Relaxed surfaces of CuCo5Te8 (F-43m)

Miller indices refer to the conventional cell with roughly a = 10.6 Å. A slab's termination, or an adsorbate's site, needn't be the most stable one. Unless it was free, the lattice is the bulk crystal's, which may come from another functional.

A (100) slab with CO2H added as an adsorbate (1 C, 20 Co, 4 Cu, 1 H, 2 O and 32 Te atoms), relaxed in RPBE with the first 29 atoms held:
60
Lattice="7.6102 0 0 0 15.2203 0 0 0 25.0224" pbc="T T F"
Cu 0 0 6.217
Te 0 2.241 7.234
Te 3.805 5.567 7.232
Te 3.805 9.653 7.232
Te 0 12.98 7.234
Te 3.805 2.103 7.259
Te 0 5.545 7.28
Te 0 9.676 7.28
Te 3.805 13.117 7.259
Co 1.952 3.853 7.356
Co 5.658 3.853 7.356
Co 1.952 11.367 7.356
Co 5.658 11.367 7.356
Co 3.805 0 8.542
Co 3.805 7.61 8.572
Te 1.709 3.805 9.779
Te 5.901 3.805 9.779
Te 1.709 11.415 9.779
Te 5.901 11.415 9.779
Co 0 1.903 9.916
Co 0 5.708 9.916
Co 0 9.513 9.916
Co 0 13.318 9.916
Te 1.786 0 9.998
Te 5.824 0 9.998
Te 1.786 7.61 9.998
Te 5.824 7.61 9.998
Cu 3.805 3.805 11.261
Cu 3.805 11.415 11.261
Te 7.609 1.765 12.51
Te 0.004 5.852 12.513
Te 0.004 9.401 12.514
Te 0.001 13.477 12.47
Co 1.934 0.009 12.615
Co 5.674 0.001 12.62
Te 3.805 5.944 12.649
Co 1.926 7.623 12.628
Co 5.685 7.626 12.614
Te 3.797 13.531 12.629
Te 3.809 1.709 12.692
Te 3.798 9.353 12.823
Co 0.01 3.81 13.928
Co 7.608 11.465 13.934
Co 3.806 13.268 15.048
Co 3.818 1.961 15.123
Co 3.816 5.704 15.079
Te 5.51 11.441 15.121
Te 2.094 3.811 15.226
Te 5.538 3.815 15.225
Te 2.123 7.596 15.204
Te 5.526 7.562 15.176
Te 2.126 15.18 15.25
Co 3.874 9.532 15.349
Te 5.509 15.162 15.271
Te 2.016 11.507 15.369
Cu 0.009 13.512 15.429
O 3.896 9.456 17.316
O 5.485 11.046 17.799
C 4.643 10.169 18.092
H 4.483 9.942 19.169

A (100) slab (20 Co, 4 Cu and 32 Te atoms), relaxed in RPBE with the first 29 atoms held:
56
Lattice="7.6102 0 0 0 15.2203 0 0 0 25.0224" pbc="T T F"
Cu 0 0 6.126
Te 2.185 0 7.245
Te 5.426 0 7.245
Te 2.073 3.821 7.243
Te 5.538 3.821 7.243
Te 2.073 11.4 7.243
Te 5.538 11.4 7.243
Co 3.805 1.978 7.345
Te 2.128 7.61 7.274
Te 5.482 7.61 7.274
Co 3.805 13.242 7.345
Co 3.805 5.687 7.364
Co 3.805 9.533 7.364
Co 0 3.807 8.556
Co 0 11.414 8.556
Te 3.805 1.709 9.779
Te 3.805 5.901 9.779
Te 3.805 9.319 9.779
Te 3.805 13.512 9.779
Co 1.903 0 9.916
Co 5.708 0 9.916
Co 1.903 7.61 9.916
Co 5.708 7.61 9.916
Te 0 1.786 9.998
Te 0 5.824 9.998
Te 0 9.396 9.998
Te 0 13.434 9.998
Cu 3.805 3.805 11.261
Cu 3.805 11.415 11.261
Te 1.741 0 12.489
Te 5.829 0 12.528
Te 1.769 7.61 12.513
Te 5.858 7.61 12.506
Co 7.598 1.935 12.624
Co 0.002 5.671 12.624
Co 0.002 9.549 12.624
Co 7.598 13.285 12.624
Te 1.696 3.805 12.667
Te 5.904 3.808 12.681
Te 1.696 11.415 12.667
Te 5.904 11.412 12.681
Co 3.817 7.61 13.915
Co 3.754 -0.001 13.963
Co 5.684 3.819 15.11
Co 1.946 3.857 15.092
Co 1.946 11.362 15.091
Co 5.684 11.4 15.11
Te 3.787 2.106 15.244
Te 0.01 5.51 15.243
Te 3.832 5.545 15.228
Te 0.009 9.71 15.243
Te 3.832 9.674 15.227
Te 3.787 13.113 15.244
Cu 1.631 -0.001 15.34
Te 0.058 2.154 15.275
Te 0.058 13.065 15.276
